Relaxed point defects in Ir3Si5 (P21/c)

Each is one defect in a periodic cell, named by the atoms that it adds and removes. Nearby atoms may have rearranged, and its site needn't be the most stable one. Unless it was free, the lattice is the bulk crystal's, which may come from another functional.

One interstitial Cu atom (CuIr48Si80, charge +1), relaxed in r2SCAN:
129
Lattice="-5.1598 0 10.3474 -12.8536 0 0.0011 0 -14.2235 0" pbc="T T T"
Ir -7.936 -9.428 0.055
Ir -1.523 -9.447 0.074
Si -10.639 -0.892 0.106
Si -4.205 -0.894 0.106
Si -7.233 -4.864 0.72
Si -0.81 -4.866 0.719
Si -2.035 -7.256 0.799
Si -8.467 -7.248 0.802
Si -13.021 -12.097 0.966
Si -6.556 -12.084 0.964
Ir -10.603 -8.429 1.079
Ir -4.171 -8.441 1.078
Si -7.864 -1.623 1.144
Si -1.445 -1.61 1.14
Ir -10.7 -12.846 1.219
Ir -4.235 -12.824 1.166
Ir -12.015 -2.368 1.391
Ir -5.586 -2.369 1.389
Si -3.19 -10.642 1.5
Si -9.614 -10.62 1.638
Si -11.587 -6.301 1.719
Si -5.158 -6.305 1.718
Si -12.871 -8.664 1.784
Si -6.444 -8.662 1.778
Si -10.287 -3.99 2.018
Si -3.857 -3.99 2.016
Si -5.805 -0.178 2.142
Si -12.252 -0.187 2.156
Ir -8.096 -13.605 2.373
Ir -1.682 -13.605 2.369
Ir -7.99 -3.592 2.543
Ir -1.563 -3.59 2.542
Ir -13.847 -10.695 2.667
Ir -7.414 -10.694 2.668
Ir -13.732 -6.493 2.832
Ir -7.303 -6.497 2.832
Si -9.594 -7.278 3.062
Si -3.172 -7.283 3.056
Si -11.563 -11.107 3.206
Si -5.117 -11.099 3.186
Si -8.969 -1.56 3.415
Si -2.542 -1.557 3.411
Si -10.246 -13.435 3.492
Si -3.828 -13.421 3.48
Si -12.22 -3.529 3.698
Si -5.791 -3.533 3.698
Ir -9.821 -9.464 3.836
Ir -3.401 -9.475 3.807
Ir -11.169 -5.707 4.034
Ir -4.745 -5.713 4.034
Si -13.972 -8.709 4.055
Si -7.533 -8.71 4.066
Ir -11.242 -1.331 4.128
Ir -4.814 -1.332 4.117
Si -8.832 -4.98 4.247
Si -2.41 -4.98 4.243
Si -13.381 -0.145 4.405
Si -6.944 -0.15 4.404
Si -14.605 -11.982 4.48
Si -8.163 -11.989 4.486
Si -11.195 -7.979 5.104
Si -4.788 -7.996 5.088
Ir -13.889 -2.332 5.128
Ir -7.463 -2.337 5.125
Ir -10.519 -11.89 5.249
Ir -4.102 -11.888 5.244
Si -13.209 -6.2 5.268
Si -6.781 -6.211 5.277
Si -9.815 -2.245 5.893
Si -3.389 -2.246 5.889
Si -11.038 -14.079 5.98
Si -4.614 -14.082 5.97
Si -15.607 -9.212 6.111
Si -9.142 -9.221 6.144
Ir -13.176 -12.89 6.258
Ir -6.745 -12.896 6.26
Ir -13.236 -8.494 6.328
Ir -6.809 -8.504 6.342
Si -10.444 -5.492 6.312
Si -4.023 -5.493 6.309
Si -12.147 -10.695 6.635
Ir -14.592 -4.734 6.561
Ir -8.163 -4.739 6.564
Si -5.762 -10.69 6.675
Si -14.165 -0.804 6.898
Si -7.747 -0.809 6.892
Si -15.455 -12.678 6.953
Si -9.014 -12.667 6.968
Si -12.864 -3.118 7.189
Si -6.439 -3.121 7.188
Si -14.822 -6.917 7.309
Si -8.387 -6.928 7.313
Ir -10.681 -7.718 7.541
Ir -4.253 -7.722 7.542
Ir -10.57 -3.514 7.716
Ir -4.145 -3.519 7.713
Ir -16.417 -10.625 7.803
Ir -9.989 -10.626 7.831
Ir -16.322 -0.624 8.007
Ir -9.889 -0.612 8.012
Si -14.012 -10.086 8.123
Si -5.778 -14.062 8.222
Si -12.179 -14.036 8.236
Si -7.695 -10.224 8.352
Si -5.122 -5.55 8.584
Si -11.546 -5.538 8.586
Si -12.808 -7.868 8.662
Si -6.405 -7.909 8.655
Si -14.803 -3.57 8.873
Si -8.372 -3.579 8.875
Ir -5.978 -11.86 8.984
Ir -12.368 -11.836 8.982
Si -16.62 -12.708 9.22
Si -10.108 -12.613 9.235
Ir -13.755 -1.39 9.215
Ir -7.331 -1.401 9.212
Ir -13.822 -5.771 9.291
Ir -7.393 -5.78 9.292
Si -11.412 -2.122 9.418
Si -4.995 -2.139 9.422
Si -17.198 -9.345 9.64
Si -15.957 -6.956 9.571
Si -9.527 -6.959 9.574
Si -10.746 -9.354 9.652
Cu -14.861 -11.314 9.783
Si -13.735 -13.384 10.31
Si -7.363 -13.335 10.275
Ir -16.47 -4.77 10.298
Ir -10.041 -4.773 10.299

One interstitial Cu atom (CuIr48Si80, charge -1), loosely relaxed in r2SCAN:
129
Lattice="-5.1598 0 10.3474 -12.8536 0 0.0011 0 -14.2235 0" pbc="T T T"
Ir -7.909 -9.428 0.032
Ir -1.55 -9.45 0.056
Si -10.657 -0.895 0.1
Si -4.23 -0.897 0.101
Si -7.263 -4.881 0.713
Si -0.819 -4.869 0.709
Si -8.523 -7.268 0.764
Si -2.043 -7.261 0.791
Ir -10.651 -8.368 0.924
Si -13.025 -12.098 0.957
Si -6.613 -12.078 0.952
Ir -4.182 -8.438 1.08
Si -7.898 -1.615 1.138
Si -1.459 -1.609 1.13
Ir -10.706 -12.863 1.169
Ir -4.261 -12.826 1.156
Ir -12.036 -2.368 1.385
Ir -5.614 -2.367 1.384
Si -3.205 -10.645 1.495
Si -11.595 -6.32 1.671
Si -5.201 -6.316 1.706
Si -9.697 -10.51 1.804
Si -12.85 -8.688 1.762
Si -6.47 -8.682 1.773
Si -10.313 -4.014 2.003
Si -3.888 -3.998 2.014
Si -12.259 -0.18 2.148
Si -5.846 -0.17 2.129
Ir -8.135 -13.607 2.364
Ir -1.7 -13.61 2.362
Ir -8.02 -3.601 2.533
Ir -1.586 -3.592 2.524
Ir -13.847 -10.7 2.662
Ir -7.425 -10.713 2.676
Ir -13.752 -6.498 2.815
Ir -7.355 -6.53 2.807
Si -9.685 -7.481 3.03
Si -3.188 -7.28 3.04
Si -5.135 -11.105 3.174
Si -11.562 -11.101 3.278
Si -8.995 -1.562 3.402
Si -2.566 -1.56 3.397
Si -10.292 -13.441 3.482
Si -3.852 -13.422 3.464
Si -12.238 -3.56 3.681
Si -5.825 -3.525 3.684
Ir -3.407 -9.477 3.79
Si -13.974 -8.709 4.036
Ir -11.198 -5.76 4.008
Ir -4.768 -5.701 4.005
Ir -9.711 -9.588 4.104
Si -7.515 -8.706 4.078
Ir -11.267 -1.365 4.116
Ir -4.842 -1.322 4.104
Si -8.877 -5.051 4.194
Si -2.427 -4.987 4.217
Si -13.395 -0.159 4.393
Si -6.988 -0.13 4.39
Si -14.62 -11.995 4.468
Si -8.247 -11.925 4.524
Si -11.167 -8.036 5.147
Si -4.793 -7.99 5.053
Ir -13.913 -2.343 5.108
Ir -7.482 -2.325 5.113
Ir -4.123 -11.891 5.227
Si -13.226 -6.231 5.248
Si -6.805 -6.204 5.248
Ir -10.606 -11.974 5.298
Si -9.828 -2.274 5.874
Si -3.411 -2.24 5.865
Si -11.077 -14.149 5.992
Si -4.65 -14.075 5.959
Si -15.613 -9.209 6.092
Ir -13.213 -12.924 6.257
Ir -6.785 -12.886 6.254
Si -9.082 -9.185 6.293
Ir -13.257 -8.519 6.326
Ir -6.78 -8.465 6.343
Si -10.475 -5.506 6.288
Si -4.044 -5.481 6.278
Ir -14.613 -4.741 6.518
Ir -8.201 -4.734 6.525
Si -12.181 -10.718 6.638
Si -5.797 -10.682 6.652
Si -15.48 -12.689 6.932
Si -14.191 -0.826 6.89
Si -7.773 -0.807 6.887
Si -9.064 -12.704 6.971
Si -12.893 -3.131 7.178
Si -6.468 -3.119 7.17
Si -14.828 -6.916 7.283
Si -8.395 -6.908 7.309
Ir -4.272 -7.698 7.484
Ir -10.694 -7.716 7.57
Ir -16.46 -10.639 7.745
Ir -10.597 -3.527 7.702
Ir -4.171 -3.509 7.682
Ir -10.024 -10.652 7.862
Ir -16.346 -0.619 7.999
Ir -9.913 -0.645 8.019
Si -12.212 -14.067 8.238
Si -5.795 -14.057 8.217
Si -14.051 -10.178 8.157
Si -7.735 -10.264 8.382
Si -6.42 -7.897 8.641
Si -11.557 -5.549 8.576
Si -5.139 -5.54 8.557
Si -12.837 -7.884 8.65
Si -14.826 -3.574 8.845
Si -8.398 -3.58 8.857
Ir -12.435 -11.874 8.98
Ir -6 -11.862 8.975
Si -16.606 -12.669 9.207
Si -10.164 -12.637 9.239
Ir -13.784 -1.404 9.21
Ir -7.351 -1.402 9.204
Ir -13.816 -5.755 9.268
Ir -7.407 -5.775 9.284
Si -11.443 -2.14 9.415
Si -5.01 -2.14 9.412
Si -15.972 -6.903 9.487
Si -17.26 -9.282 9.55
Si -9.538 -6.956 9.583
Si -10.761 -9.35 9.664
Cu -15.333 -10.771 10.004
Si -13.803 -13.345 10.286
Si -7.38 -13.336 10.273
Ir -10.061 -4.771 10.293
Ir -16.494 -4.739 10.271
